Relaxed structures: C2/m Zn2V2O7(021) on P-43m Cu3VS4(110)

2 cells of Zn2V2O7(021) on 2 of Cu3VS4(110), with [11-2] along [1-10]; the film is strained by +1.7% and −4.0% in the plane and +1.2% along its normal. The learned potential PET-MAD placed the film on the substrate, for up to three pairs of terminations. DFT then relaxed up to 6 Å on each side of the interface, with the rest of the substrate held and the rest of the film rigid, and the same atoms of each slab alone.

The interface (36 Cu, 84 O, 48 S, 36 V and 24 Zn atoms), relaxed in r2SCAN+rVV10:
228
Lattice="0 7.5549 0 -10.6843 0 0 0 0 57.6" pbc="T T F"
S -6.729 0.12 7.286
S -1.387 0.12 7.286
Cu -7.782 1.986 7.648
Cu -2.44 1.986 7.648
Cu -5.342 0.023 9.097
Cu 0 0.023 9.097
S -9.258 5.793 9.058
S -3.916 5.793 9.058
V -8.016 7.538 9.092
V -2.674 7.538 9.092
S -9.322 1.861 9.18
S -3.98 1.861 9.18
S -6.744 7.523 10.897
S -1.402 7.523 10.897
Cu -7.989 1.869 11.024
Cu -2.647 1.869 11.024
Cu -8.056 5.657 10.986
Cu -2.714 5.657 10.986
S -6.742 3.78 11.102
S -1.4 3.78 11.102
S -9.287 1.975 12.901
S -3.945 1.975 12.901
V -8.013 3.777 12.901
Cu -5.342 3.777 12.901
V -2.671 3.777 12.901
Cu 0 3.777 12.901
S -9.287 5.58 12.901
S -3.945 5.58 12.901
S -6.739 3.777 14.703
S -1.397 3.777 14.703
Cu -8.013 1.889 14.789
Cu -2.671 1.889 14.789
Cu -8.013 5.666 14.789
Cu -2.671 5.666 14.789
S -6.739 0 14.876
S -1.397 0 14.876
V -8.013 0 16.678
Cu -5.342 0 16.678
V -2.671 0 16.678
Cu 0 0 16.678
S -9.287 1.802 16.678
S -3.945 1.802 16.678
S -9.287 5.753 16.678
S -3.945 5.753 16.678
S -6.739 0 18.48
S -1.397 0 18.48
Cu -8.013 1.889 18.567
Cu -2.671 1.889 18.567
Cu -8.013 5.666 18.567
Cu -2.671 5.666 18.567
S -6.739 3.777 18.654
S -1.397 3.777 18.654
S -9.287 1.975 20.456
S -3.945 1.975 20.456
V -8.013 3.777 20.456
Cu -5.342 3.777 20.456
V -2.671 3.777 20.456
Cu 0 3.777 20.456
S -9.287 5.58 20.456
S -3.945 5.58 20.456
Cu -8.013 1.889 22.344
Cu -2.671 1.889 22.344
S -6.739 3.777 22.258
S -1.397 3.777 22.258
Cu -8.013 5.666 22.344
Cu -2.671 5.666 22.344
S -6.739 0 22.431
S -1.397 0 22.431
V -2.662 0.017 24.242
S -9.337 1.756 24.185
S -9.282 5.714 24.244
S -3.949 5.78 24.216
V -8.028 7.53 24.224
Cu -0.006 7.492 24.22
Cu -5.345 0.045 24.254
S -3.906 1.831 24.274
S -1.377 7.546 26.037
S -6.781 7.552 26.033
Cu -8.188 1.821 26.113
S -6.844 3.667 26.079
Cu -2.66 5.656 26.084
Cu -2.569 1.926 26.174
Cu -8.007 5.637 26.153
S -1.333 3.848 26.394
S -4.186 5.508 27.741
Cu -5.34 3.539 27.752
S -9.394 1.987 28.02
V -7.981 3.628 27.992
S -3.772 1.969 28.081
V -2.749 3.861 28.086
Cu -10.655 3.905 28.192
S -9.091 5.583 28.17
S -6.573 3.368 29.619
Cu -3.205 5.867 29.674
Cu -7.761 5.238 29.932
S -1.759 4.278 30.094
O -3.849 7.368 30.546
O -9.212 3.866 30.716
O -7.485 5.998 31.671
O -2.317 1.721 31.768
Zn -3.472 3.527 31.763
V -3.823 0.479 32.036
O -4.927 4.861 31.983
O -4.715 2.053 32.157
O -0.225 7.279 32.155
V -9.288 3.645 32.306
O -10.417 2.296 32.436
Zn -9.076 6.75 32.523
V -0.983 1.181 32.712
V -6.085 5.789 32.708
Zn -1.255 5.666 32.886
O -5.387 7.386 32.862
Zn -6.448 1.725 32.985
O -7.769 3.198 33.026
O -10.013 5.057 33.001
O -2.701 7.168 33.095
O -2.42 4.106 33.401
O -7.975 0.384 33.625
O -6.468 5.278 34.313
O -1.148 1.335 34.412
O -6.213 2.133 34.963
O -1.302 5.802 34.961
Zn -7.554 3.672 35.085
V -2.618 4.122 35.137
Zn -2.41 7.447 35.183
V -8.267 0.351 35.344
O -3.535 2.614 35.534
O -9.401 4.244 35.517
O -9.62 6.853 35.515
O -4.325 0.103 35.608
O -3.748 5.179 35.679
O -8.895 1.831 35.823
V -4.909 1.659 35.976
Zn -0.164 2.047 36.05
V -10.534 5.362 35.959
Zn -5.56 5.941 36.01
O -1.247 3.732 36.254
O -6.986 7.373 36.353
O -1.367 0.551 36.811
O -6.709 4.328 36.811
O -5.313 1.741 37.635
O -10.655 5.518 37.635
O -10.622 2.386 38.103
O -5.279 6.163 38.103
Zn -6.601 0.131 38.417
Zn -1.259 3.908 38.417
V -1.619 0.625 38.504
V -6.962 4.402 38.504
O -8.537 0.542 38.645
O -3.195 4.32 38.645
O -8.14 3.167 38.834
O -2.798 6.945 38.834
O -2.407 2.019 39.019
O -7.75 5.796 39.019
V -9.327 1.936 39.16
Zn -4.344 2.432 39.245
V -3.985 5.713 39.16
Zn -9.686 6.209 39.245
O -0.319 0.182 39.558
O -5.661 3.959 39.558
O -5.634 0.822 40.029
O -0.292 4.6 40.029
O -9.581 2.012 40.852
O -4.239 5.79 40.852
O -4.205 2.658 41.321
O -9.547 6.435 41.321
Zn -0.184 0.402 41.635
Zn -5.527 4.179 41.635
V -5.887 0.896 41.722
V -0.545 4.674 41.722
O -2.12 0.814 41.863
O -7.463 4.591 41.863
O -1.724 3.439 42.052
O -7.066 7.216 42.052
O -6.675 2.29 42.237
O -1.333 6.068 42.237
V -2.911 2.207 42.377
V -8.253 5.985 42.377
Zn -8.612 2.703 42.463
Zn -3.27 6.481 42.463
O -4.587 0.453 42.776
O -9.929 4.231 42.776
O -9.902 1.094 43.246
O -4.56 4.871 43.246
O -3.164 2.284 44.07
O -8.507 6.061 44.07
O -8.389 2.989 44.523
O -3.047 6.766 44.523
Zn -4.376 0.696 44.854
V -10.165 1.103 44.929
O -6.317 1.086 44.939
Zn -9.719 4.473 44.854
V -4.823 4.881 44.929
O -0.975 4.863 44.939
O -0.281 2.481 45.439
O -5.92 3.626 45.389
O -5.623 6.258 45.439
O -0.578 7.404 45.389
V -7.159 2.367 45.557
V -1.817 6.144 45.557
Zn -2.217 2.848 45.786
Zn -7.559 6.626 45.786
O -8.726 0.777 45.864
O -3.384 4.554 45.864
O -3.551 1.455 46.506
O -8.893 5.232 46.506
O -7.304 2.379 47.309
O -1.962 6.156 47.309
O -1.912 3.335 47.79
O -7.254 7.113 47.79
Zn -8.579 0.968 47.92
Zn -3.237 4.745 47.92
V -3.681 1.069 48.202
V -9.024 4.846 48.202
O -9.871 3.398 48.26
O -4.529 7.176 48.26
O -10.32 1.04 48.529
Zn -6.099 3.27 48.524
O -4.978 4.817 48.529
Zn -0.756 7.047 48.524
V -0.759 2.485 48.825
V -6.101 6.263 48.825
O -2.09 0.933 48.949
O -7.432 4.71 48.949
O -4.635 2.16 49.017
O -9.977 5.937 49.017
O -0.883 2.997 50.306
O -6.225 6.774 50.306

The strained slab of C2/m Zn2V2O7(021) alone (84 O, 24 V and 24 Zn atoms), relaxed in r2SCAN+rVV10:
132
Lattice="0 7.5549 0 -10.6843 0 0 0 0 33.6" pbc="T T F"
O -9.047 3.598 6.917
O -3.662 7.38 6.989
O -10.562 0.767 8.227
O -2.466 1.91 8.35
O -5.263 4.434 8.286
O -7.806 5.701 8.279
V -9.158 4.162 8.38
V -3.774 0.342 8.468
O -10.286 5.615 8.593
O -4.931 1.781 8.735
Zn -9.145 7.14 8.659
Zn -3.8 3.324 8.757
O -0.059 3.303 9.032
O -5.354 6.982 9.03
V -0.856 1.811 9.071
V -6.226 5.55 9.061
Zn -6.69 1.903 9.299
O -8.013 3.327 9.435
Zn -1.293 5.582 9.365
O -2.611 7.032 9.476
O -7.954 0.461 9.905
O -2.604 4.212 10.027
O -0.974 1.383 10.746
O -6.381 5.193 10.762
O -6.629 2.092 11.365
Zn -7.707 3.812 11.447
O -0.945 5.895 11.369
Zn -2.288 7.492 11.492
V -7.994 0.406 11.658
O -4.146 0.642 11.693
V -2.871 4.263 11.75
O -9.658 3.931 11.911
O -8.966 6.47 11.9
O -4.258 3.248 11.975
O -3.498 5.753 12.236
O -9.012 1.486 12.334
V -5.179 1.765 12.324
V -10.294 5.45 12.345
Zn -0.189 2.184 12.391
Zn -5.49 5.868 12.421
O -1.624 3.628 12.735
O -6.625 7.516 12.679
O -1.375 0.565 13.19
O -6.717 4.343 13.19
O -5.322 1.755 14.014
O -10.664 5.533 14.014
O -10.63 2.401 14.482
O -5.288 6.178 14.482
Zn -6.61 0.145 14.796
Zn -1.268 3.923 14.796
V -1.628 0.639 14.883
V -6.97 4.417 14.883
O -8.546 0.557 15.024
O -3.203 4.334 15.024
O -8.149 3.182 15.213
O -2.807 6.959 15.213
O -2.416 2.034 15.398
O -7.758 5.811 15.398
V -9.336 1.95 15.538
V -3.994 5.728 15.538
Zn -4.353 2.446 15.624
Zn -9.695 6.224 15.624
O -0.328 0.196 15.937
O -5.67 3.974 15.937
O -5.643 0.837 16.407
O -0.301 4.614 16.407
O -9.59 2.027 17.231
O -4.248 5.804 17.231
O -4.214 2.672 17.7
O -9.556 6.45 17.7
Zn -0.193 0.417 18.013
Zn -5.535 4.194 18.013
V -5.896 0.911 18.1
V -0.554 4.688 18.1
O -2.129 0.828 18.241
O -7.471 4.606 18.241
O -1.732 3.453 18.431
O -7.074 7.231 18.431
O -6.684 2.305 18.616
O -1.342 6.082 18.616
V -2.919 2.222 18.756
Zn -8.621 2.718 18.842
V -8.261 5.999 18.756
Zn -3.279 6.495 18.842
O -4.596 0.468 19.154
O -9.938 4.245 19.154
O -9.911 1.108 19.625
O -4.569 4.886 19.625
O -3.173 2.298 20.449
O -8.515 6.076 20.449
O -8.398 3.003 20.902
O -3.056 6.781 20.902
Zn -4.385 0.71 21.233
Zn -9.727 4.487 21.233
V -10.174 1.118 21.308
O -6.326 1.1 21.318
V -4.831 4.895 21.308
O -0.984 4.878 21.318
O -0.29 2.495 21.818
O -5.928 3.641 21.768
O -5.632 6.273 21.818
O -0.586 7.418 21.768
V -7.167 2.381 21.935
V -1.825 6.159 21.935
O -8.734 0.791 22.243
Zn -2.225 2.863 22.165
O -3.392 4.569 22.243
Zn -7.567 6.64 22.165
O -3.56 1.469 22.885
O -8.902 5.247 22.885
O -7.313 2.393 23.687
O -1.97 6.17 23.687
O -1.921 3.35 24.168
O -7.263 7.127 24.168
Zn -8.588 0.982 24.299
Zn -3.245 4.76 24.299
V -3.69 1.083 24.58
O -9.88 3.413 24.639
V -9.032 4.861 24.58
O -4.538 7.19 24.639
O -10.329 1.054 24.908
Zn -6.107 3.284 24.902
O -4.987 4.832 24.908
Zn -0.765 7.062 24.902
V -0.768 2.5 25.204
V -6.11 6.277 25.204
O -2.098 0.947 25.328
O -7.44 4.725 25.328
O -4.644 2.174 25.395
O -9.986 5.952 25.395
O -0.892 3.011 26.685
O -6.234 6.789 26.685
